Relaxed structures: Fm-3m KCl(100) on Cm B4C(010)

4 cells of KCl(100) on 2 of B4C(010), with [01-1] along [100]; the film is strained by +2.4% and −3.1% in the plane and +0.4% along its normal. The learned potential PET-MAD placed the film on the substrate, for up to three pairs of terminations. DFT then relaxed up to 6 Å on each side of the interface, with the rest of the substrate held and the rest of the film rigid, and the same atoms of each slab alone.

The interface (144 B, 36 C, 24 Cl and 24 K atoms), relaxed in r2SCAN+rVV10:
228
Lattice="-4.2107 7.6664 0 -5.8719 -7.6664 0 0 0 48" pbc="T T F"
B -7.909 -2.794 6.622
B -2.868 -2.794 6.622
B -6.504 -1.964 6.615
B -5.673 5.702 6.615
B -6.505 -3.498 7.149
B -5.674 4.168 7.149
B -7.902 -1.258 7.159
B -2.861 -1.258 7.159
B -6.783 1.477 7.676
B -1.742 1.477 7.676
B -5.41 -2.394 7.935
B -6.355 -0.844 7.91
B -1.313 -0.844 7.91
B -7.187 3.764 7.925
B -2.145 3.764 7.925
B -4.579 5.272 7.935
C -3.813 -2.364 7.955
C -5.774 0.559 8.037
C -0.733 0.559 8.037
C -7.809 2.388 8.029
C -2.768 2.388 8.029
C -2.983 5.303 7.955
B -6.448 -3.657 8.871
B -7.942 -1.081 8.868
B -2.9 -1.081 8.868
B -5.618 4.009 8.871
B -5.831 -6.647 9.285
B -5 1.019 9.285
B -8.55 1.908 9.293
B -3.508 1.908 9.293
B -7.953 -2.82 9.374
B -2.912 -2.82 9.374
B -6.437 -1.906 9.358
B -5.606 5.761 9.358
B -5.835 -4.943 9.843
B -8.56 0.198 9.835
B -3.519 0.198 9.835
B -5.004 2.723 9.843
B -4.301 -4.74 10.728
C -3.617 -3.285 10.735
C -5.771 -1.406 10.728
B -5.045 0.007 10.732
B -0.004 0.007 10.732
B -7.541 1.414 10.734
B -2.5 1.414 10.734
C -5.901 1.499 10.74
C -0.86 1.499 10.74
B -3.47 2.926 10.728
C -2.786 4.381 10.735
C -4.94 6.261 10.728
B -4.697 -2.349 10.778
B -3.866 5.317 10.778
B -5.842 -4.933 11.632
B -8.553 0.189 11.64
B -3.511 0.189 11.64
B -5.011 2.734 11.632
B -7.939 -2.817 12.091
B -2.897 -2.817 12.091
B -6.441 -1.911 12.105
B -5.611 5.756 12.105
B -5.833 -6.65 12.168
B -5.003 1.016 12.168
B -8.547 1.923 12.154
B -3.506 1.923 12.154
B -6.447 -3.645 12.619
B -7.947 -1.1 12.627
B -2.906 -1.1 12.627
B -5.617 4.022 12.619
B -2.936 -3.835 13.528
B -5.445 -2.415 13.528
C -3.792 -2.328 13.528
B -6.409 -0.895 13.528
B -1.368 -0.895 13.528
C -5.735 0.557 13.528
C -0.693 0.557 13.528
B -6.824 1.486 13.528
B -1.782 1.486 13.528
C -7.887 2.435 13.528
C -2.846 2.435 13.528
B -2.106 3.832 13.528
B -4.614 5.252 13.528
C -2.962 5.339 13.528
B -6.447 -3.645 14.436
B -7.947 -1.1 14.428
B -2.906 -1.1 14.428
B -5.617 4.022 14.436
B -5.833 -6.65 14.887
B -5.003 1.016 14.887
B -8.547 1.923 14.901
B -3.506 1.923 14.901
B -7.939 -2.817 14.964
B -2.897 -2.817 14.964
B -6.441 -1.911 14.95
B -5.611 5.756 14.95
B -5.842 -4.933 15.423
B -8.553 0.189 15.415
B -3.511 0.189 15.415
B -5.011 2.734 15.423
B -4.304 -4.728 16.323
C -3.629 -3.277 16.323
B -4.718 -2.347 16.323
C -5.782 -1.398 16.323
B -5.042 -0.002 16.323
B 0 -0.002 16.323
B -7.55 1.418 16.323
B -2.509 1.418 16.323
C -5.897 1.506 16.323
C -0.856 1.506 16.323
B -3.473 2.938 16.323
C -2.799 4.39 16.323
B -3.888 5.319 16.323
C -4.951 6.268 16.323
B -5.842 -4.933 17.224
B -8.553 0.189 17.232
B -3.511 0.189 17.232
B -5.011 2.734 17.224
B -7.939 -2.817 17.683
B -2.897 -2.817 17.683
B -6.441 -1.911 17.697
B -8.547 1.923 17.746
B -3.506 1.923 17.746
B -5.611 5.756 17.697
B -5.833 -6.65 17.76
B -5.003 1.016 17.76
B -6.447 -3.645 18.21
B -7.947 -1.1 18.219
B -2.906 -1.1 18.219
B -5.617 4.022 18.21
B -7.978 -3.821 19.127
B -2.936 -3.819 19.127
B -5.442 -2.416 19.128
C -3.794 -2.321 19.118
B -6.411 -0.906 19.126
B -1.373 -0.906 19.126
C -5.738 0.551 19.114
C -0.696 0.552 19.111
B -6.822 1.489 19.106
B -1.788 1.484 19.099
C -7.884 2.445 19.115
C -2.842 2.442 19.113
B -4.612 5.25 19.128
C -2.963 5.343 19.116
B -6.452 -3.628 20.017
B -7.943 -1.123 20.004
B -2.903 -1.113 20.019
B -5.62 4.026 20.022
B -5.845 -6.659 20.46
B -5.01 0.997 20.465
B -8.532 1.922 20.482
B -3.494 1.928 20.477
B -7.946 -2.812 20.598
B -2.901 -2.817 20.594
B -6.431 -1.921 20.587
B -5.612 5.738 20.574
B -5.861 -4.918 20.989
B -8.535 0.178 20.959
B -3.507 0.194 21.002
B -5.013 2.725 21.009
C -0.879 1.481 21.839
B -4.247 -4.658 21.936
C -3.647 -3.261 21.881
C -5.745 -1.436 21.908
B -5.059 -0.077 21.913
B -7.51 1.414 21.864
B -2.503 1.431 21.88
C -5.894 1.472 21.874
B -3.433 2.969 21.909
C -2.849 4.394 21.865
C -4.934 6.208 21.893
B -4.239 7.543 21.89
B -4.662 -2.322 22.212
B -3.897 5.288 22.228
B -5.808 -5.079 22.715
B -8.586 0.273 22.7
B -3.546 0.289 22.738
B -4.974 2.631 22.728
B -5.797 -6.633 23.136
B -8.598 1.822 23.162
B -5.016 1.028 23.299
B -3.511 1.899 23.309
K -7.274 -2.308 24.399
Cl -5.877 0.58 24.939
Cl -2.793 2.431 25.028
K -5.814 3.819 25.293
K -3.068 -0.676 25.567
Cl -4.576 -3.254 25.915
Cl -4.263 6.368 25.915
K -5.623 -6.003 26.079
Cl -3.357 -0.292 28.768
K -6.441 0.563 28.836
Cl -5.566 3.444 28.75
K -4.369 -3.175 28.919
Cl -7.375 -2.272 28.95
K -2.545 2.603 28.9
K -4.515 6.3 28.911
Cl -5.314 -6.092 29.004
K -5.298 -6.088 32.011
Cl -4.357 -3.213 32.011
K -7.404 -2.255 32.011
K -3.415 -0.338 32.011
Cl -6.462 0.62 32.011
Cl -2.473 2.537 32.011
K -5.52 3.495 32.011
Cl -4.579 6.37 32.011
Cl -5.298 -6.088 35.143
K -4.357 -3.213 35.143
Cl -7.404 -2.255 35.143
Cl -3.415 -0.338 35.143
K -6.462 0.62 35.143
K -2.473 2.537 35.143
Cl -5.52 3.495 35.143
K -4.579 6.37 35.143
K -5.286 -6.086 38.27
Cl -4.352 -3.209 38.271
K -7.391 -2.252 38.27
K -3.403 -0.336 38.27
Cl -6.457 0.625 38.271
Cl -2.469 2.541 38.271
K -5.508 3.497 38.27
Cl -4.574 6.374 38.271
Cl -5.296 -6.088 41.395
K -4.352 -3.214 41.367
Cl -7.401 -2.255 41.395
Cl -3.413 -0.338 41.395
K -6.457 0.619 41.367
K -2.469 2.536 41.367
Cl -5.518 3.495 41.395
K -4.574 6.369 41.367

The strained slab of Fm-3m KCl(100) alone (24 Cl and 24 K atoms), relaxed in r2SCAN+rVV10:
48
Lattice="-4.2107 7.6664 0 -5.8719 -7.6664 0 0 0 28.8" pbc="T T F"
K -5.29 -6.064 6.611
Cl -4.354 -3.186 6.588
K -7.411 -2.229 6.614
K -3.407 -0.314 6.616
Cl -6.458 0.641 6.585
Cl -2.472 2.561 6.588
K -5.519 3.517 6.607
Cl -4.58 6.394 6.584
Cl -5.299 -6.066 9.703
K -4.346 -3.201 9.704
Cl -7.4 -2.235 9.709
Cl -3.415 -0.323 9.711
K -6.453 0.635 9.701
K -2.47 2.558 9.708
Cl -5.516 3.52 9.706
K -4.576 6.391 9.704
K -5.302 -6.061 12.831
Cl -4.361 -3.186 12.831
K -7.408 -2.228 12.831
K -3.419 -0.311 12.831
Cl -6.466 0.647 12.831
Cl -2.478 2.564 12.831
K -5.525 3.522 12.831
Cl -4.583 6.397 12.831
Cl -5.302 -6.061 15.963
K -4.361 -3.186 15.963
Cl -7.408 -2.228 15.963
Cl -3.419 -0.311 15.963
K -6.466 0.647 15.963
K -2.478 2.564 15.963
Cl -5.525 3.522 15.963
K -4.583 6.397 15.963
K -5.29 -6.059 19.091
Cl -4.356 -3.182 19.092
K -7.396 -2.225 19.091
K -3.407 -0.309 19.091
Cl -6.462 0.652 19.092
Cl -2.473 2.568 19.092
K -5.512 3.525 19.091
Cl -4.578 6.402 19.092
Cl -5.3 -6.061 22.216
K -4.356 -3.187 22.188
Cl -7.405 -2.228 22.216
Cl -3.417 -0.311 22.216
K -6.462 0.646 22.188
K -2.473 2.563 22.188
Cl -5.522 3.522 22.216
K -4.578 6.396 22.188

The interface (144 B, 36 C, 24 Cl and 24 K atoms), relaxed in r2SCAN+rVV10:
228
Lattice="-4.2107 7.6664 0 -5.8719 -7.6664 0 0 0 50.4" pbc="T T F"
B -8.148 0.156 7.585
B -3.107 0.155 7.585
B -8.437 1.666 7.834
B -3.396 1.666 7.834
B -9.61 0.518 8.214
B -4.569 0.518 8.214
B -7.966 -1.323 8.327
B -2.925 -1.323 8.327
B -7.037 1.213 8.678
B -1.996 1.214 8.678
C -7.85 2.494 8.979
C -2.809 2.494 8.979
B -2.971 -3.769 9.135
C -3.822 -2.376 9.131
B -6.437 -1.01 9.124
B -1.396 -1.01 9.124
C -5.767 0.466 9.071
C -0.726 0.466 9.071
B -2.14 3.897 9.135
C -2.992 5.29 9.131
B -5.477 -2.452 9.244
B -4.647 5.214 9.244
B -6.482 -3.641 10.008
B -5.651 4.025 10.008
B -7.948 -1.131 10.079
B -2.907 -1.131 10.079
B -5.859 -6.654 10.428
B -5.028 1.012 10.428
B -8.519 1.953 10.418
B -3.478 1.953 10.418
B -7.951 -2.816 10.587
B -2.909 -2.816 10.587
B -6.482 -1.926 10.595
B -5.651 5.741 10.595
B -5.857 -4.936 10.95
B -5.026 2.73 10.95
B -8.549 0.205 10.966
B -3.508 0.205 10.966
B -5.878 -7.653 11.875
B -4.303 -4.74 11.871
C -3.639 -3.299 11.913
B -4.714 -2.356 11.915
C -5.764 -1.384 11.904
B -5.047 0.014 11.875
B -7.539 1.423 11.855
B -2.498 1.423 11.855
C -5.902 1.493 11.855
C -0.86 1.493 11.855
B -3.472 2.927 11.871
C -2.809 4.367 11.913
B -3.884 5.31 11.915
C -4.933 6.282 11.904
B -5.842 -4.933 12.774
B -8.553 0.189 12.782
B -3.511 0.189 12.782
B -5.011 2.734 12.774
B -7.939 -2.817 13.233
B -2.897 -2.817 13.233
B -6.441 -1.911 13.246
B -5.611 5.756 13.246
B -5.833 -6.65 13.31
B -5.003 1.016 13.31
B -8.547 1.923 13.296
B -3.506 1.923 13.296
B -6.447 -3.645 13.76
B -7.947 -1.1 13.769
B -2.906 -1.1 13.769
B -5.617 4.022 13.76
B -2.936 -3.835 14.669
B -5.445 -2.415 14.669
C -3.792 -2.328 14.669
B -6.409 -0.895 14.669
B -1.368 -0.895 14.669
C -5.735 0.557 14.669
C -0.693 0.557 14.669
B -6.824 1.486 14.669
B -1.782 1.486 14.669
C -7.887 2.435 14.669
C -2.846 2.435 14.669
B -2.106 3.832 14.669
B -4.614 5.252 14.669
C -2.962 5.339 14.669
B -6.447 -3.645 15.578
B -7.947 -1.1 15.569
B -2.906 -1.1 15.569
B -5.617 4.022 15.578
B -5.833 -6.65 16.028
B -5.003 1.016 16.028
B -8.547 1.923 16.042
B -3.506 1.923 16.042
B -7.939 -2.817 16.105
B -2.897 -2.817 16.105
B -6.441 -1.911 16.092
B -5.611 5.756 16.092
B -5.842 -4.933 16.565
B -8.553 0.189 16.556
B -3.511 0.189 16.556
B -5.011 2.734 16.565
B -4.304 -4.728 17.465
C -3.629 -3.277 17.465
B -4.718 -2.347 17.465
C -5.782 -1.398 17.465
B -5.042 -0.002 17.465
B 0 -0.002 17.465
B -7.55 1.418 17.465
B -2.509 1.418 17.465
C -5.897 1.506 17.465
C -0.856 1.506 17.465
B -3.473 2.938 17.465
C -2.799 4.39 17.465
B -3.888 5.319 17.465
C -4.951 6.268 17.465
B -5.842 -4.933 18.365
B -8.553 0.189 18.374
B -3.511 0.189 18.374
B -5.011 2.734 18.365
B -7.939 -2.817 18.824
B -2.897 -2.817 18.824
B -6.441 -1.911 18.838
B -5.611 5.756 18.838
B -5.833 -6.65 18.901
B -5.003 1.016 18.901
B -8.547 1.923 18.887
B -3.506 1.923 18.887
B -6.447 -3.645 19.352
B -7.947 -1.1 19.36
B -2.906 -1.1 19.36
B -5.617 4.022 19.352
C -5.767 0.539 20.212
C -0.724 0.541 20.217
B -6.85 1.474 20.232
B -1.809 1.474 20.233
C -7.878 2.459 20.242
C -2.836 2.459 20.239
B -7.977 -3.816 20.267
B -2.936 -3.815 20.269
B -5.439 -2.405 20.275
C -3.791 -2.326 20.278
B -6.416 -0.906 20.264
B -1.374 -0.906 20.268
B -4.608 5.261 20.277
C -2.961 5.341 20.276
B -6.448 -3.618 21.168
B -7.957 -1.105 21.185
B -2.915 -1.106 21.187
B -5.617 4.046 21.169
B -5.852 -6.651 21.531
B -5.019 1.012 21.523
B -8.594 1.905 21.547
B -3.551 1.9 21.542
B -7.959 -2.812 21.722
B -2.916 -2.813 21.727
B -6.405 -1.886 21.718
B -5.573 5.779 21.726
B -5.837 -4.955 22.041
B -5.005 2.704 22.032
B -8.598 0.194 22.104
B -3.555 0.191 22.102
B -7.606 1.366 22.916
B -2.567 1.368 22.914
B -5.9 -7.601 23.002
B -4.354 -4.852 23.033
B -5.074 0.067 22.993
C -5.963 1.447 22.985
C -0.923 1.45 22.995
B -3.526 2.809 23.026
C -3.619 -3.362 23.118
C -2.788 4.298 23.109
C -5.703 -1.351 23.155
C -4.87 6.316 23.17
B -4.855 -2.614 23.611
B -4.022 5.048 23.603
B -5.941 -5.117 23.784
B -5.106 2.529 23.78
B -7.447 -3.454 23.981
B -6.615 4.233 23.992
B -6.313 -2.19 24.266
B -5.461 5.477 24.3
B -5.973 -3.655 24.602
B -5.135 3.995 24.567
K -4.799 -5.688 27.134
K -2.963 0.077 27.1
Cl -4.121 6.777 27.135
Cl -5.988 0.999 27.18
Cl -3.855 -2.812 27.298
Cl -2.057 2.942 27.293
K -6.95 -1.86 27.396
K -5.05 3.882 27.518
Cl -4.791 -5.689 30.319
Cl -2.938 0.061 30.313
K -5.968 1.017 30.35
K -4.118 6.797 30.338
K -3.882 -2.806 30.391
Cl -6.944 -1.85 30.427
K -1.962 2.915 30.388
Cl -5.024 3.903 30.489
K -4.806 -5.684 33.502
Cl -3.865 -2.809 33.502
K -6.912 -1.85 33.502
K -2.923 0.066 33.502
Cl -5.97 1.025 33.502
Cl -1.981 2.941 33.502
K -5.028 3.9 33.502
Cl -4.087 6.774 33.502
Cl -4.806 -5.684 36.635
K -3.865 -2.809 36.635
Cl -6.912 -1.85 36.635
Cl -2.923 0.066 36.635
K -5.97 1.025 36.635
K -1.981 2.941 36.635
Cl -5.028 3.9 36.635
K -4.087 6.774 36.635
K -4.794 -5.681 39.762
Cl -3.86 -2.804 39.763
K -6.899 -1.848 39.762
K -2.911 0.068 39.762
Cl -5.965 1.029 39.763
Cl -1.977 2.946 39.763
K -5.016 3.902 39.762
Cl -4.082 6.779 39.763
Cl -4.804 -5.684 42.887
K -3.86 -2.809 42.859
Cl -6.909 -1.851 42.887
Cl -2.921 0.066 42.887
K -5.965 1.024 42.859
K -1.977 2.94 42.859
Cl -5.026 3.899 42.887
K -4.082 6.774 42.859
